Relaxed point defects in ZrW2O8 (P213)

Each is one defect in a periodic cell, named by the atoms that it adds and removes. Nearby atoms may have rearranged, and its site needn't be the most stable one. Unless it was free, the lattice is the bulk crystal's, which may come from another functional.

One interstitial Si atom (O64SiW16Zr8, charge +2), loosely relaxed in r2SCAN:
89
Lattice="9.2094 9.2094 0 9.2094 0 -9.2094 0 9.2094 -9.2094" pbc="T T T"
O 16.484 16.748 -18.087
O 14.068 15.354 -16.722
Zr 16.069 16.121 -16.158
Zr 11.62 11.693 -16.08
O 10.897 9.711 -15.678
O 8.715 7.461 -15.544
O 15.46 18.046 -15.517
O 13.544 11.185 -15.349
O 12.096 13.77 -15.203
W 10.024 8.461 -14.711
O 15.452 15.39 -14.237
O 11.047 11.675 -13.929
Si 12.479 14.52 -13.825
O 11.933 16.1 -13.84
O 9.029 9.431 -13.702
O 11.019 7.595 -13.441
O 15.71 10.819 -13.402
O 6.415 10.903 -13.413
W 14.755 14.912 -12.659
O 11.344 14.077 -12.543
W 10.651 12.314 -12.347
O 18.026 12.112 -12.086
O 15.206 13.301 -12.105
O 10.851 5.021 -11.996
O 8.905 12.159 -12.036
O 6.85 6.899 -11.658
O 13.446 15.735 -11.72
Zr 11.525 6.966 -11.559
Zr 11.389 16.381 -11.629
Zr 6.895 11.612 -11.481
Zr 16.139 11.421 -11.418
O 2.823 8.951 -11.189
O 11.583 11.465 -11.163
O 12.079 8.845 -10.96
O 7.571 9.635 -10.955
O 16.891 9.552 -10.978
O 9.557 7.537 -10.896
O 4.982 11.207 -10.878
O 14.264 10.955 -10.775
O 9.529 16.437 -10.678
W 7.861 7.929 -10.583
W 3.8 10.076 -10.081
W 12.987 9.988 -9.893
O 7.425 2.965 -9.589
O 12.135 6.376 -9.586
O 11.904 15.587 -9.626
O 7.412 12.063 -9.545
O 4.9 8.934 -9.421
O 9.522 13.751 -9.391
O 9.351 4.85 -9.289
O 13.953 8.929 -8.955
O 7.512 7.583 -8.874
O 2.934 10.65 -8.622
O 12.009 10.811 -8.598
W 8.38 3.845 -8.292
O 12.208 3.969 -8.333
W 8.45 12.926 -8.33
W 12.395 5.712 -7.956
W 3.147 6.028 -7.93
O 4.886 6.46 -7.626
O 12.084 13.5 -7.47
O 7.62 14.292 -7.46
O 9.679 2.98 -7.352
O 9.644 11.945 -7.353
O 7.469 5.102 -7.349
O 11.2 6.826 -7.063
O 7.029 2.364 -6.953
Zr 6.789 7.005 -6.955
O 2.162 7.02 -6.9
O 7.04 11.704 -6.883
Zr 11.562 11.603 -6.769
O 6.24 8.968 -6.477
O 8.78 7.59 -6.235
O 10.917 9.532 -6.151
O 13.511 11.004 -6.209
W 6.022 1.373 -5.927
W 6.033 10.664 -5.922
W 10.428 7.914 -5.639
O 6.395 6.451 -5.048
O 4.503 4.487 -4.787
O 11.043 12.099 -4.787
O 10.049 8.106 -3.875
W 5.464 5.509 -3.801
W 1.353 3.28 -3.1
O 4.202 6.47 -2.925
O 6.394 4.287 -2.817
O 6.831 6.882 -2.42
O 2.301 2.329 -1.99
W 7.834 7.802 -1.348

One interstitial Si atom (O64SiW16Zr8, charge +4), loosely relaxed in r2SCAN:
89
Lattice="9.2094 9.2094 0 9.2094 0 -9.2094 0 9.2094 -9.2094" pbc="T T T"
O 14.269 15.603 -16.736
O 12.055 13.645 -16.525
Zr 16.225 16.298 -16.296
Zr 11.322 11.7 -16.071
O 8.839 7.641 -15.575
O 13.531 11.499 -15.641
O 15.461 18.103 -15.584
O 11.187 9.763 -15.462
Si 14.6 12.436 -14.764
W 10.152 8.487 -14.625
O 15.761 15.565 -14.288
O 15.364 11.159 -14.093
O 11.004 12.364 -14.137
O 13.951 13.603 -13.892
O 9.187 9.509 -13.638
O 10.965 7.48 -13.35
O 6.386 10.939 -13.445
W 14.993 14.879 -12.841
W 10.625 12.564 -12.401
O 13.486 15.608 -12.191
O 8.902 12.165 -12.103
O 15.83 13.45 -12.129
O 10.999 4.865 -11.988
O 10.929 14.265 -11.918
Zr 16.13 11.38 -11.81
O 6.839 6.853 -11.624
Zr 7.04 11.521 -11.559
Zr 11.567 6.917 -11.469
O 11.625 11.503 -11.464
Zr 11.565 16.182 -11.492
O 14.229 11.026 -11.234
O 12.08 8.844 -10.98
O 7.616 9.575 -10.895
O 9.632 16.726 -10.887
O 9.557 7.404 -10.773
O 3.247 8.748 -10.629
O 5.198 11.034 -10.631
W 7.866 7.85 -10.523
W 13.006 10.163 -10.148
W 3.672 10.361 -10.025
O 7.321 2.606 -9.844
O 9.345 4.406 -9.577
O 7.56 12.348 -9.584
O 12.05 6.366 -9.489
O 11.99 15.5 -9.529
O 14.058 9.256 -9.151
O 16.616 7.802 -8.982
O 12.069 11.077 -8.854
O 7.38 7.568 -8.841
O 2.647 11.158 -8.796
W 8.256 3.536 -8.585
O 4.74 9.713 -8.379
W 7.86 12.782 -7.894
O 8.028 14.554 -7.928
W 3.208 6.042 -7.8
W 12.498 6.116 -7.77
O 7.411 4.9 -7.733
O 4.957 6.363 -7.561
O 9.441 2.64 -7.511
O 7.186 10.7 -7.524
O 9.472 12.229 -7.401
O 12.024 13.56 -7.338
O 6.83 2.384 -7.051
Zr 11.512 11.569 -6.963
Zr 6.96 6.655 -6.882
W 5.682 10.092 -6.864
O 2.284 7.142 -6.811
O 11.568 7.19 -6.761
O 6.416 13.046 -6.663
O 10.747 9.726 -6.515
O 8.822 7.314 -6.32
O 6.001 8.511 -6.191
O 13.379 10.96 -6.236
W 5.909 1.397 -5.963
W 10.029 8.413 -5.478
O 6.502 6.004 -5.031
O 11.036 12.103 -4.89
O 4.357 4.371 -4.6
O 8.955 9.359 -4.539
O 11.075 7.72 -4.12
W 5.428 5.362 -3.703
W 1.515 3.157 -3.177
O 4.252 6.483 -2.873
O 9.026 11.929 -2.916
O 6.212 4.113 -2.646
O 6.965 6.649 -2.393
O 2.63 2.069 -2.196
O 7.446 9.448 -2.187
W 7.867 7.84 -1.511

One interstitial Si atom (O64SiW16Zr8), loosely relaxed in r2SCAN:
89
Lattice="9.2094 9.2094 0 9.2094 0 -9.2094 0 9.2094 -9.2094" pbc="T T T"
O 14.254 15.664 -16.899
O 12.264 13.382 -16.69
Zr 16.287 15.985 -16.345
Zr 11.467 11.495 -16.116
O 15.928 13.81 -16.054
O 15.602 18.02 -15.7
O 8.921 7.222 -15.584
O 10.749 9.671 -15.495
O 13.321 10.698 -15.35
Si 14.901 13.216 -14.852
W 10.04 8.258 -14.597
O 13.644 14.24 -14.51
O 15.846 15.799 -14.251
O 11.064 12.258 -14.176
O 8.922 9.046 -13.555
O 6.346 10.757 -13.474
O 11.089 7.42 -13.364
O 15.501 10.705 -13.365
W 14.921 14.851 -13.033
W 10.578 12.422 -12.459
O 13.316 15.451 -12.258
O 8.872 11.904 -12.241
O 18.053 12.09 -12.116
O 10.928 4.91 -11.981
O 15.458 13.419 -11.959
O 10.75 14.116 -11.913
O 6.834 6.781 -11.643
Zr 6.918 11.473 -11.605
Zr 11.572 16.062 -11.567
O 11.599 11.396 -11.491
Zr 16.087 11.568 -11.459
Zr 11.537 6.864 -11.424
O 2.987 8.772 -11.079
O 16.838 9.614 -11.111
O 9.557 7.445 -10.895
O 12.071 8.78 -10.947
O 7.497 9.542 -10.94
O 14.199 11.009 -10.89
O 5.036 11.103 -10.881
O 9.596 16.647 -10.873
W 7.834 7.813 -10.616
W 3.79 10.037 -10.065
W 12.908 10.095 -10.007
O 7.567 12.207 -9.675
O 7.311 2.87 -9.539
O 12.011 15.497 -9.547
O 9.229 4.798 -9.372
O 12.009 6.255 -9.449
O 4.817 9.056 -9.101
O 7.448 7.471 -8.917
O 16.642 7.82 -8.899
O 13.85 9.174 -8.912
O 2.768 10.821 -8.775
O 11.899 11.071 -8.838
O 8.283 14.565 -8.398
W 8.302 3.8 -8.325
W 7.989 12.813 -8.049
W 12.529 5.949 -7.759
W 3.255 6.039 -7.831
O 4.986 6.414 -7.592
O 9.616 2.867 -7.47
O 9.615 12.27 -7.549
O 12.162 13.539 -7.365
O 7.43 5.025 -7.329
O 7.108 11.33 -7.121
O 7.017 2.351 -6.931
Zr 6.886 7.015 -6.903
Zr 11.566 11.575 -6.892
O 11.524 6.962 -6.757
O 2.322 7.103 -6.815
O 6.324 8.927 -6.478
O 10.922 9.666 -6.508
O 8.843 7.394 -6.391
O 13.48 10.928 -6.347
W 6 1.271 -6.024
W 5.875 10.617 -5.876
W 10.068 8.397 -5.505
O 6.39 6.435 -4.994
O 10.958 12.129 -4.94
O 4.471 4.521 -4.714
O 9.06 9.408 -4.553
O 10.986 7.526 -4.204
W 5.49 5.492 -3.729
W 1.37 3.206 -3.204
O 6.425 4.192 -2.853
O 4.241 6.397 -2.759
O 6.86 6.854 -2.365
O 2.36 2.167 -2.212
W 7.888 7.91 -1.423

One interstitial Si atom (O64SiW16Zr8, charge -2, atomic moments summing to 1.8 μB), loosely relaxed in r2SCAN:
89
Lattice="9.2094 9.2094 0 9.2094 0 -9.2094 0 9.2094 -9.2094" pbc="T T T"
O 14.288 15.668 -16.966
O 12.271 13.357 -16.723
Zr 16.309 15.938 -16.357
Zr 11.517 11.444 -16.112
O 15.943 13.794 -16.041
O 15.603 18.034 -15.696
O 8.949 7.197 -15.574
O 10.685 9.669 -15.433
O 13.278 10.729 -15.427
Si 14.874 13.207 -14.868
W 10.031 8.232 -14.553
O 13.665 14.296 -14.613
O 15.865 15.811 -14.277
O 11.065 12.302 -14.188
O 8.893 8.966 -13.488
O 6.33 10.755 -13.468
O 11.105 7.398 -13.333
O 15.537 10.732 -13.303
W 14.924 14.864 -13.049
W 10.576 12.415 -12.475
O 8.876 11.873 -12.286
O 13.279 15.438 -12.292
O 18.049 12.131 -12.13
O 10.961 4.901 -11.96
O 15.417 13.415 -11.968
O 10.723 14.101 -11.891
O 6.836 6.741 -11.68
Zr 6.929 11.48 -11.568
Zr 11.576 16.044 -11.578
O 11.608 11.379 -11.521
Zr 16.075 11.57 -11.48
Zr 11.541 6.857 -11.377
O 3.007 8.762 -11.132
O 16.882 9.624 -11.085
O 7.471 9.527 -10.964
O 9.564 7.423 -10.882
O 12.066 8.781 -10.925
O 5.015 11.117 -10.875
O 14.201 11.011 -10.836
O 9.613 16.657 -10.834
W 7.826 7.795 -10.642
W 3.781 10.021 -10.085
W 12.898 10.1 -9.984
O 7.573 12.213 -9.73
O 7.342 2.905 -9.55
O 12.004 15.505 -9.545
O 9.284 4.814 -9.356
O 12.015 6.257 -9.4
O 4.804 9.028 -9.127
O 7.434 7.464 -8.943
O 16.648 7.867 -8.874
O 13.815 9.18 -8.867
O 11.874 11.094 -8.851
O 2.72 10.771 -8.815
O 8.27 14.586 -8.395
W 8.332 3.819 -8.317
W 7.984 12.783 -8.055
W 3.258 6.047 -7.83
W 12.568 5.925 -7.721
O 4.992 6.384 -7.626
O 9.623 2.863 -7.459
O 9.634 12.273 -7.525
O 12.165 13.549 -7.358
O 7.455 5.038 -7.326
O 7.114 11.335 -7.195
O 7.003 2.368 -6.921
Zr 6.865 7.086 -6.902
Zr 11.534 11.592 -6.897
O 2.359 7.127 -6.793
O 11.572 6.951 -6.717
O 6.293 8.892 -6.455
O 10.932 9.661 -6.52
O 8.868 7.394 -6.417
O 13.461 10.934 -6.345
W 5.986 1.28 -6.018
W 5.894 10.691 -5.851
W 10.068 8.396 -5.517
O 6.374 6.423 -4.99
O 10.957 12.145 -4.938
O 4.421 4.541 -4.69
O 9.051 9.417 -4.578
O 10.947 7.52 -4.193
W 5.476 5.496 -3.724
W 1.369 3.213 -3.202
O 6.431 4.192 -2.885
O 4.251 6.403 -2.715
O 6.873 6.866 -2.341
O 2.336 2.139 -2.224
W 7.905 7.922 -1.395

One interstitial Si atom (O64SiW16Zr8, charge -4), loosely relaxed in r2SCAN:
89
Lattice="9.2094 9.2094 0 9.2094 0 -9.2094 0 9.2094 -9.2094" pbc="T T T"
O 16.621 16.673 -18.152
O 14.129 15.691 -16.729
O 12.175 13.549 -16.572
Zr 11.625 11.481 -16.19
Zr 16.108 16.145 -16.192
O 8.803 7.346 -15.696
O 15.417 18.071 -15.628
O 10.847 9.634 -15.532
O 13.449 10.787 -15.191
W 10.025 8.288 -14.694
O 13.894 13.58 -14.176
O 15.739 15.595 -14.247
O 11.117 11.954 -14.062
O 8.893 9.147 -13.709
O 6.249 10.852 -13.475
O 10.994 7.488 -13.357
O 15.684 10.776 -13.404
W 14.752 14.599 -13.089
W 10.483 12.36 -12.449
O 13.42 15.477 -12.255
O 8.76 11.965 -12.233
O 10.77 14.122 -12.183
O 18.158 12.027 -12.094
O 15.645 13.378 -12.09
O 10.985 4.95 -12.006
O 6.841 6.753 -11.631
Zr 11.513 16.095 -11.648
Zr 11.568 6.944 -11.512
Zr 6.54 11.278 -11.376
Zr 16.177 11.502 -11.444
O 11.446 11.416 -11.302
O 2.892 8.669 -11.108
O 16.623 9.479 -11.082
O 9.527 16.599 -11.087
O 7.609 9.461 -11.033
O 14.165 11.108 -11.002
O 12.046 8.837 -10.932
O 9.587 7.298 -10.841
O 4.915 10.611 -10.775
W 7.857 7.75 -10.621
W 12.906 10.214 -10.056
W 3 9.992 -9.718
O 11.918 15.394 -9.718
O 7.345 2.868 -9.607
O 12.133 6.212 -9.626
O 7.341 11.893 -9.545
O 9.054 13.99 -9.468
O 9.662 4.37 -9.438
Si 9.994 1.049 -9.046
O 13.918 9.255 -9.04
O 7.384 7.511 -8.917
O 12.046 11.184 -8.789
O 3.427 8.399 -8.583
O 3.762 11.186 -8.505
W 8.242 12.942 -8.375
W 8.615 3.546 -8.346
W 3.267 6.612 -8.024
W 12.436 6.017 -7.867
O 7.59 4.935 -7.612
O 2.949 4.632 -7.504
O 5.037 6.442 -7.547
O 9.633 12.197 -7.469
O 7.29 14.172 -7.418
O 9.757 3.226 -6.967
O 11.382 7.093 -6.992
Zr 11.667 12.054 -6.961
O 7.187 2.297 -6.927
Zr 6.975 6.758 -6.943
O 6.934 11.516 -6.926
O 2.172 7.024 -6.686
O 8.823 7.546 -6.469
O 10.983 9.809 -6.491
O 13.57 11.188 -6.432
O 6.284 8.742 -6.335
W 6.001 1.393 -6.017
W 5.989 10.461 -5.888
W 10.109 8.534 -5.583
O 6.581 6.07 -5.021
O 11.089 12.163 -4.882
O 4.432 4.416 -4.716
O 9.107 9.469 -4.532
O 11.098 7.589 -4.372
W 5.474 5.376 -3.742
W 1.465 3.225 -3.154
O 4.253 6.496 -2.97
O 6.141 4.107 -2.641
O 6.84 6.755 -2.424
O 2.411 2.216 -2.061
W 7.849 7.796 -1.446

One interstitial Si atom (O64SiW16Zr8, charge -3, atomic moments summing to 2.7 μB), loosely relaxed in r2SCAN:
89
Lattice="9.2094 9.2094 0 9.2094 0 -9.2094 0 9.2094 -9.2094" pbc="T T T"
O 14.314 15.666 -16.982
O 12.27 13.341 -16.722
Zr 16.328 15.948 -16.362
Zr 11.521 11.438 -16.121
O 15.956 13.801 -16.026
O 15.591 18.051 -15.698
O 8.968 7.204 -15.552
O 13.297 10.709 -15.502
O 10.703 9.665 -15.405
Si 14.857 13.229 -14.86
O 13.643 14.34 -14.655
W 10.047 8.226 -14.522
O 15.855 15.82 -14.315
O 11.071 12.282 -14.195
O 6.305 10.759 -13.468
O 8.909 8.955 -13.448
O 11.118 7.379 -13.312
O 15.586 10.736 -13.329
W 14.92 14.897 -13.053
W 10.577 12.412 -12.482
O 8.872 11.887 -12.291
O 13.28 15.455 -12.294
O 18.063 12.13 -12.107
O 15.451 13.421 -11.986
O 10.978 4.888 -11.947
O 10.733 14.105 -11.905
O 6.828 6.746 -11.686
Zr 6.926 11.459 -11.565
Zr 11.566 16.047 -11.573
O 11.608 11.376 -11.525
Zr 16.082 11.604 -11.489
Zr 11.538 6.837 -11.335
O 3.004 8.758 -11.144
O 16.88 9.643 -11.098
O 7.452 9.532 -10.959
O 9.578 7.397 -10.864
O 12.087 8.777 -10.916
O 14.205 11.015 -10.87
O 5.001 11.117 -10.856
O 9.619 16.674 -10.837
W 7.831 7.792 -10.64
W 3.758 10.025 -10.088
W 12.913 10.104 -9.992
O 7.549 12.206 -9.73
O 7.334 2.898 -9.541
O 12.001 15.509 -9.549
O 12.036 6.239 -9.372
O 9.291 4.791 -9.337
O 4.761 9.032 -9.106
O 7.431 7.476 -8.925
O 16.663 7.911 -8.878
O 13.845 9.206 -8.866
O 11.874 11.091 -8.868
O 2.667 10.766 -8.835
O 8.244 14.626 -8.413
W 8.323 3.805 -8.303
W 7.962 12.808 -8.064
W 3.261 6.049 -7.831
W 12.596 5.917 -7.683
O 5.001 6.373 -7.631
O 9.621 12.243 -7.537
O 9.606 2.841 -7.444
O 12.166 13.552 -7.372
O 7.457 5.035 -7.316
O 7.103 11.309 -7.17
O 6.979 2.383 -6.925
Zr 6.862 7.083 -6.911
Zr 11.488 11.601 -6.921
O 2.371 7.125 -6.78
O 11.583 6.965 -6.712
O 10.927 9.649 -6.522
O 8.867 7.387 -6.423
O 6.254 8.87 -6.423
O 13.438 10.934 -6.345
W 5.961 1.291 -6.021
W 5.905 10.689 -5.863
W 10.077 8.38 -5.523
O 6.389 6.405 -4.991
O 10.941 12.16 -4.953
O 4.412 4.538 -4.691
O 9.071 9.392 -4.563
O 10.957 7.494 -4.199
W 5.474 5.492 -3.723
W 1.382 3.207 -3.208
O 6.422 4.191 -2.879
O 4.259 6.403 -2.71
O 2.356 2.118 -2.25
O 6.876 6.879 -2.337
W 7.906 7.944 -1.399

One interstitial Si atom (O64SiW16Zr8, charge -1, atomic moments summing to 0.9 μB), loosely relaxed in r2SCAN:
89
Lattice="9.2094 9.2094 0 9.2094 0 -9.2094 0 9.2094 -9.2094" pbc="T T T"
O 14.26 15.649 -16.916
O 12.275 13.385 -16.705
Zr 16.29 15.953 -16.352
Zr 11.527 11.46 -16.098
O 15.948 13.798 -16.029
O 15.595 18.019 -15.691
O 8.926 7.201 -15.591
O 10.698 9.665 -15.486
O 13.298 10.769 -15.359
Si 14.937 13.186 -14.828
W 10.025 8.245 -14.592
O 13.683 14.205 -14.496
O 11.064 12.279 -14.174
O 15.865 15.789 -14.243
O 8.899 9.003 -13.534
O 6.335 10.756 -13.47
O 11.097 7.414 -13.368
O 15.43 10.644 -13.264
W 14.937 14.844 -13.022
W 10.575 12.421 -12.464
O 8.871 11.882 -12.28
O 13.306 15.443 -12.268
O 18.036 12.109 -12.141
O 10.927 4.918 -11.989
O 15.443 13.431 -11.913
O 10.728 14.114 -11.902
O 6.846 6.772 -11.649
Zr 6.927 11.487 -11.584
Zr 11.58 16.054 -11.576
O 11.599 11.393 -11.495
Zr 16.077 11.564 -11.453
Zr 11.545 6.871 -11.431
O 2.98 8.775 -11.111
O 16.863 9.618 -11.091
O 12.07 8.787 -10.959
O 7.493 9.539 -10.951
O 9.57 7.457 -10.894
O 5.028 11.107 -10.884
O 14.197 11.031 -10.819
O 9.602 16.648 -10.848
W 7.843 7.814 -10.625
W 3.786 10.027 -10.079
W 12.892 10.096 -9.993
O 7.589 12.211 -9.73
O 12.013 15.498 -9.55
O 7.36 2.863 -9.539
O 12.005 6.263 -9.459
O 9.267 4.811 -9.377
O 4.806 9.024 -9.132
O 7.454 7.479 -8.932
O 16.642 7.845 -8.88
O 13.812 9.156 -8.893
O 2.756 10.798 -8.795
O 11.873 11.07 -8.837
O 8.233 14.569 -8.415
W 8.338 3.817 -8.321
W 7.981 12.785 -8.061
W 12.532 5.944 -7.772
W 3.257 6.039 -7.834
O 4.987 6.396 -7.605
O 9.62 12.276 -7.552
O 9.639 2.894 -7.451
O 12.156 13.539 -7.365
O 7.446 5.039 -7.345
O 7.08 11.354 -7.206
O 7.015 2.351 -6.921
Zr 6.872 7.072 -6.903
Zr 11.553 11.581 -6.89
O 11.543 6.957 -6.752
O 2.335 7.109 -6.812
O 6.348 8.928 -6.511
O 10.913 9.669 -6.51
O 8.863 7.382 -6.404
O 13.47 10.933 -6.348
W 5.993 1.272 -6.018
W 5.909 10.66 -5.819
W 10.063 8.392 -5.51
O 6.394 6.445 -4.989
O 10.952 12.138 -4.941
O 4.459 4.545 -4.716
O 9.039 9.398 -4.564
O 10.969 7.516 -4.203
W 5.493 5.504 -3.734
W 1.356 3.217 -3.208
O 6.43 4.198 -2.877
O 4.251 6.405 -2.749
O 6.865 6.86 -2.347
O 2.337 2.169 -2.218
W 7.897 7.915 -1.403

One interstitial Si atom (O64SiW16Zr8, charge +1, atomic moments summing to 0.9 μB), loosely relaxed in r2SCAN:
89
Lattice="9.2094 9.2094 0 9.2094 0 -9.2094 0 9.2094 -9.2094" pbc="T T T"
O 16.469 16.763 -18.081
O 14.053 15.365 -16.727
Zr 11.629 11.706 -16.074
Zr 16.071 16.107 -16.128
O 10.926 9.71 -15.672
O 8.742 7.48 -15.578
O 15.463 18.053 -15.521
O 13.547 11.201 -15.333
O 12.045 13.785 -15.216
W 10.034 8.466 -14.718
O 15.517 15.396 -14.272
O 11.043 11.68 -13.931
Si 12.47 14.514 -13.824
O 11.866 16.088 -13.845
O 9.035 9.441 -13.715
O 11.017 7.586 -13.446
O 15.728 10.775 -13.414
O 6.402 10.906 -13.418
W 14.698 14.932 -12.706
O 11.285 14.083 -12.542
W 10.635 12.316 -12.35
O 18.079 12.069 -12.087
O 15.353 13.303 -12.118
O 10.856 5.019 -12.006
O 8.891 12.137 -12.043
O 13.415 15.79 -11.757
Zr 11.517 6.968 -11.554
Zr 11.363 16.39 -11.636
O 6.876 6.806 -11.543
Zr 16.109 11.545 -11.458
Zr 6.894 11.571 -11.477
O 2.793 8.964 -11.177
O 11.572 11.473 -11.162
O 12.104 8.851 -10.993
O 7.516 9.591 -10.989
O 16.841 9.579 -10.966
O 9.571 7.535 -10.89
O 4.986 11.191 -10.864
O 14.251 10.992 -10.767
O 9.515 16.486 -10.675
W 7.863 7.894 -10.557
W 3.791 10.068 -10.074
W 12.993 10 -9.91
O 7.455 2.967 -9.572
O 12.115 6.375 -9.582
O 11.897 15.576 -9.635
O 7.421 12.033 -9.546
O 4.877 8.909 -9.418
O 9.523 13.737 -9.406
O 9.378 4.866 -9.264
O 13.958 8.943 -8.967
O 7.531 7.6 -8.826
O 2.938 10.649 -8.612
O 12 10.809 -8.61
W 8.396 3.848 -8.288
O 12.232 3.965 -8.333
W 8.45 12.917 -8.34
W 12.383 5.714 -7.948
W 3.15 6.019 -7.942
O 4.89 6.44 -7.636
O 12.083 13.494 -7.476
O 7.618 14.28 -7.48
O 9.689 2.963 -7.353
O 9.645 11.948 -7.35
O 7.473 5.095 -7.336
O 11.193 6.851 -7.071
O 7.044 2.368 -6.945
O 2.178 7.017 -6.906
Zr 6.788 6.994 -6.946
O 7.05 11.68 -6.889
Zr 11.563 11.589 -6.78
O 6.205 8.951 -6.48
O 8.764 7.589 -6.222
O 10.915 9.542 -6.166
O 13.516 11.009 -6.229
W 6.025 1.375 -5.934
W 6.033 10.652 -5.923
W 10.414 7.928 -5.637
O 6.397 6.43 -5.036
O 4.515 4.474 -4.753
O 11.075 12.089 -4.793
O 10.038 8.161 -3.878
W 5.476 5.501 -3.769
W 1.386 3.272 -3.104
O 4.2 6.456 -2.907
O 6.398 4.272 -2.788
O 6.818 6.897 -2.419
O 2.345 2.343 -1.983
W 7.807 7.842 -1.342

One interstitial Si atom (O64SiW16Zr8, charge +3, atomic moments summing to 0.9 μB), loosely relaxed in r2SCAN:
89
Lattice="9.2094 9.2094 0 9.2094 0 -9.2094 0 9.2094 -9.2094" pbc="T T T"
O 14.323 15.596 -16.703
O 12.206 13.59 -16.538
Zr 16.283 16.278 -16.205
Zr 11.473 11.649 -16.147
O 8.922 7.661 -15.584
O 11.411 9.682 -15.579
O 13.745 11.307 -15.509
O 15.491 18.096 -15.543
W 10.278 8.519 -14.692
Si 14.8 12.275 -14.584
O 15.848 15.517 -14.252
O 11.156 12.255 -14.172
O 14.036 13.555 -13.922
O 9.364 9.655 -13.786
O 15.48 11.324 -13.497
O 11.017 7.545 -13.359
O 6.362 10.916 -13.425
W 14.94 14.855 -12.845
W 10.639 12.459 -12.469
O 8.891 12.117 -12.243
O 13.434 15.608 -12.246
O 18.118 12.072 -12.079
O 10.882 4.992 -12.035
O 10.932 14.161 -11.972
O 15.693 13.582 -11.858
O 6.769 7.008 -11.662
Zr 16.104 11.457 -11.593
O 11.586 11.426 -11.452
Zr 7.022 11.592 -11.549
Zr 11.488 16.104 -11.539
Zr 11.521 6.957 -11.438
O 16.749 9.543 -11.199
O 3.009 8.793 -10.988
O 12.045 8.847 -10.936
O 7.65 9.657 -10.887
O 14.213 11.051 -10.921
O 9.568 16.619 -10.903
O 9.507 7.41 -10.783
O 5.151 11.068 -10.789
W 7.819 7.913 -10.546
W 3.591 10.327 -10.28
W 12.939 10.13 -10.004
O 7.602 12.451 -9.669
O 7.377 2.722 -9.615
O 11.998 15.52 -9.574
O 12.11 6.332 -9.501
O 9.512 4.404 -9.395
O 7.312 7.615 -8.859
O 16.621 7.743 -8.93
O 13.891 9.172 -8.947
O 4.547 9.309 -8.837
O 11.942 11.08 -8.806
O 2.841 11.188 -8.846
W 8.392 3.564 -8.403
W 3.232 5.999 -7.857
O 6.815 10.816 -7.873
W 7.841 12.73 -7.913
O 7.994 14.508 -7.853
W 12.565 6.085 -7.783
O 4.991 6.242 -7.64
O 7.562 4.935 -7.542
O 9.441 12.117 -7.489
O 9.544 2.548 -7.389
W 5.389 9.925 -7.355
O 11.998 13.532 -7.408
O 6.905 2.402 -6.95
Zr 6.941 6.715 -6.903
Zr 11.507 11.569 -6.891
O 2.355 7.093 -6.82
O 11.578 7.12 -6.791
O 10.812 9.702 -6.466
O 8.797 7.383 -6.369
O 5.891 8.545 -6.392
O 6.67 12.854 -6.429
O 13.397 10.999 -6.232
W 5.926 1.393 -5.936
W 10.026 8.394 -5.475
O 6.423 6.167 -5.032
O 10.858 12.225 -4.964
O 4.334 4.434 -4.625
O 9.014 9.339 -4.472
O 11.027 7.551 -4.193
W 5.389 5.44 -3.72
W 1.382 3.287 -3.226
O 4.195 6.503 -2.855
O 6.259 4.208 -2.713
O 6.838 6.796 -2.395
O 2.494 2.219 -2.302
W 7.839 7.861 -1.459
